Relaxed structures: P-6m2 MoC(10-10) on F-43m ZnS(110)

8 cells of MoC(10-10) on 3 of ZnS(110), with [0001] along [001]; the film is strained by −2.1% and −4.8% in the plane and +1.8% along its normal. The learned potential PET-MAD placed the film on the substrate, for up to three pairs of terminations. DFT then relaxed up to 6 Å on each side of the interface, with the rest of the substrate held and the rest of the film rigid, and the same atoms of each slab alone.

The interface (40 C, 40 Mo, 30 S and 30 Zn atoms), relaxed in r2SCAN+rVV10:
140
Lattice="0 5.3705 0 -11.3925 0 0 0 0 43.2" pbc="T T F"
S -7.597 4.121 6.636
S -3.799 4.121 6.636
S -0.002 4.121 6.636
Zn -9.497 3.067 7.201
Zn -5.699 3.067 7.201
Zn -1.902 3.067 7.201
Zn -11.391 5.366 8.576
Zn -7.593 5.366 8.576
Zn -3.796 5.366 8.576
S -9.493 1.343 8.677
S -5.695 1.343 8.677
S -1.898 1.343 8.677
S -11.391 4.047 10.534
S -7.594 4.047 10.534
S -3.796 4.047 10.534
Zn -9.493 2.696 10.584
Zn -5.695 2.696 10.584
Zn -1.898 2.696 10.584
Zn -7.595 0 12.454
Zn -3.797 0 12.454
Zn 0 0 12.454
S -9.494 1.343 12.454
S -5.696 1.343 12.454
S -1.899 1.343 12.454
Zn -9.494 2.685 14.353
Zn -5.696 2.685 14.353
Zn -1.899 2.685 14.353
S -7.595 4.028 14.353
S -3.797 4.028 14.353
S 0 4.028 14.353
Zn -7.595 0 16.252
Zn -3.797 0 16.252
Zn 0 0 16.252
S -9.494 1.343 16.252
S -5.696 1.343 16.252
S -1.899 1.343 16.252
Zn -9.494 2.685 18.151
Zn -5.696 2.685 18.151
Zn -1.899 2.685 18.151
S -7.595 4.028 18.151
S -3.797 4.028 18.151
S 0 4.028 18.151
Zn -11.363 0.035 20.02
Zn -3.827 0.035 20.021
S -1.899 1.293 19.996
S -9.465 1.363 20.089
S -5.726 1.363 20.089
Zn -7.595 5.349 20.071
S -3.741 3.924 21.801
S -0.058 3.924 21.8
Zn -1.9 2.554 21.922
Zn -9.472 2.771 21.983
Zn -5.72 2.771 21.984
S -7.596 4.128 22.063
S -1.9 1.111 23.738
S -9.869 1.283 23.742
S -5.323 1.282 23.742
Zn -3.755 4.814 23.853
Zn -0.042 4.816 23.851
Zn -7.596 0.21 23.975
C -1.901 1.627 25.467
C -10.377 1.656 25.466
C -4.817 1.656 25.466
C -10.47 4.339 25.61
C -4.725 4.338 25.61
C -7.597 1.671 25.729
C -1.902 4.313 25.7
C -7.598 4.365 25.662
Mo -3.327 2.999 26.342
Mo -0.475 2.999 26.341
Mo -9.02 0.318 26.42
Mo -6.175 0.318 26.42
Mo -3.327 0.297 26.402
Mo -0.476 0.297 26.401
Mo -9.016 3.019 26.374
Mo -6.179 3.019 26.375
C -3.32 1.664 28.047
C -0.482 1.664 28.046
C -9.029 1.671 28.078
C -6.166 1.671 28.078
C -9.032 4.346 28.083
C -6.163 4.346 28.083
C -3.32 4.34 28.073
C -0.482 4.34 28.073
Mo -10.453 0.321 28.941
Mo -7.597 0.322 28.94
Mo -4.742 0.321 28.941
Mo -1.901 0.32 28.938
Mo -10.454 3.003 28.939
Mo -7.597 3.006 28.938
Mo -4.741 3.003 28.939
Mo -1.901 3.001 28.933
C -10.445 1.661 30.631
C -7.597 1.661 30.631
C -4.749 1.661 30.631
C -1.901 1.661 30.631
C -10.445 4.346 30.631
C -7.597 4.346 30.631
C -4.749 4.346 30.631
C -1.901 4.346 30.631
Mo -9.022 0.322 31.498
Mo -6.174 0.322 31.498
Mo -3.326 0.322 31.498
Mo -0.478 0.322 31.498
Mo -9.022 3.008 31.498
Mo -6.174 3.008 31.498
Mo -3.326 3.008 31.498
Mo -0.478 3.008 31.498
C -9.024 1.662 33.191
C -6.176 1.662 33.191
C -3.328 1.662 33.191
C -0.48 1.662 33.191
C -9.024 4.347 33.191
C -6.176 4.347 33.191
C -3.328 4.347 33.191
C -0.48 4.347 33.191
Mo -10.448 0.323 34.061
Mo -7.599 0.323 34.061
Mo -4.751 0.323 34.061
Mo -1.903 0.323 34.061
Mo -10.448 3.008 34.061
Mo -7.599 3.008 34.061
Mo -4.751 3.008 34.061
Mo -1.903 3.008 34.061
C -10.45 1.661 35.763
C -7.602 1.661 35.763
C -4.753 1.661 35.763
C -1.905 1.661 35.763
C -10.45 4.346 35.763
C -7.602 4.346 35.763
C -4.753 4.346 35.763
C -1.905 4.346 35.763
Mo -9.025 0.322 36.545
Mo -6.177 0.322 36.545
Mo -3.329 0.322 36.545
Mo -0.48 0.322 36.545
Mo -9.025 3.007 36.545
Mo -6.177 3.007 36.545
Mo -3.329 3.007 36.545
Mo -0.48 3.007 36.545

The strained slab of P-6m2 MoC(10-10) alone (40 C and 40 Mo atoms), relaxed in r2SCAN+rVV10:
80
Lattice="0 5.3705 0 -11.3925 0 0 0 0 24" pbc="T T F"
C -10.445 1.648 6.522
C -7.597 1.648 6.522
C -4.749 1.648 6.522
C -1.901 1.648 6.522
C -10.445 4.333 6.522
C -7.597 4.333 6.522
C -4.749 4.333 6.522
C -1.901 4.333 6.522
Mo -9.021 0.305 7.193
Mo -6.173 0.305 7.193
Mo -3.325 0.305 7.193
Mo -0.477 0.305 7.193
Mo -9.021 2.991 7.193
Mo -6.173 2.991 7.193
Mo -3.325 2.991 7.193
Mo -0.477 2.991 7.193
C -9.021 1.648 8.916
C -6.173 1.648 8.916
C -3.325 1.648 8.916
C -0.477 1.648 8.916
C -9.021 4.333 8.916
C -6.173 4.333 8.916
C -3.325 4.333 8.916
C -0.477 4.333 8.916
Mo -10.445 0.305 9.779
Mo -7.597 0.305 9.779
Mo -4.749 0.305 9.779
Mo -1.901 0.305 9.779
Mo -10.445 2.99 9.779
Mo -7.597 2.99 9.779
Mo -4.749 2.99 9.779
Mo -1.901 2.99 9.779
C -10.445 1.646 11.47
C -7.597 1.646 11.47
C -4.749 1.646 11.47
C -1.901 1.646 11.47
C -10.445 4.332 11.47
C -7.597 4.332 11.47
C -4.749 4.332 11.47
C -1.901 4.332 11.47
Mo -9.022 0.308 12.337
Mo -6.174 0.308 12.337
Mo -3.326 0.308 12.337
Mo -0.478 0.308 12.337
Mo -9.022 2.993 12.337
Mo -6.174 2.993 12.337
Mo -3.326 2.993 12.337
Mo -0.478 2.993 12.337
C -9.024 1.647 14.03
C -6.176 1.647 14.03
C -3.328 1.647 14.03
C -0.48 1.647 14.03
C -9.024 4.333 14.03
C -6.176 4.333 14.03
C -3.328 4.333 14.03
C -0.48 4.333 14.03
Mo -10.448 0.309 14.9
Mo -7.599 0.309 14.9
Mo -4.751 0.309 14.9
Mo -1.903 0.309 14.9
Mo -10.448 2.994 14.9
Mo -7.599 2.994 14.9
Mo -4.751 2.994 14.9
Mo -1.903 2.994 14.9
C -10.45 1.647 16.602
C -7.602 1.647 16.602
C -4.753 1.647 16.602
C -1.905 1.647 16.602
C -10.45 4.332 16.602
C -7.602 4.332 16.602
C -4.753 4.332 16.602
C -1.905 4.332 16.602
Mo -9.025 0.307 17.384
Mo -6.177 0.307 17.384
Mo -3.329 0.307 17.384
Mo -0.48 0.307 17.384
Mo -9.025 2.993 17.384
Mo -6.177 2.993 17.384
Mo -3.329 2.993 17.384
Mo -0.48 2.993 17.384
